Relaxed structures: Im-3m Mo(100) on Fm-3m ZrN(100)

1 cell of Mo(100) on 1 of ZrN(100), with [010] along [011]; the film is strained by +2.9% and +2.9% in the plane and −1.7% along its normal. The learned potential PET-MAD placed the film on the substrate, for up to three pairs of terminations. DFT then relaxed up to 6 Å on each side of the interface, with the rest of the substrate held and the rest of the film rigid, and the same atoms of each slab alone.

The strained slab of Im-3m Mo(100) alone (Mo8), relaxed in r2SCAN+rVV10:
8
Lattice="3.2387 0 0 0 3.2387 0 0 0 24" pbc="T T F"
Mo 1.633 1.635 6.787
Mo 0.007 0.011 8.108
Mo 1.626 1.631 9.717
Mo 0.006 0.011 11.214
Mo 1.625 1.63 12.787
Mo 0.009 0.014 14.288
Mo 1.628 1.632 15.921
Mo 0.014 0.018 17.204
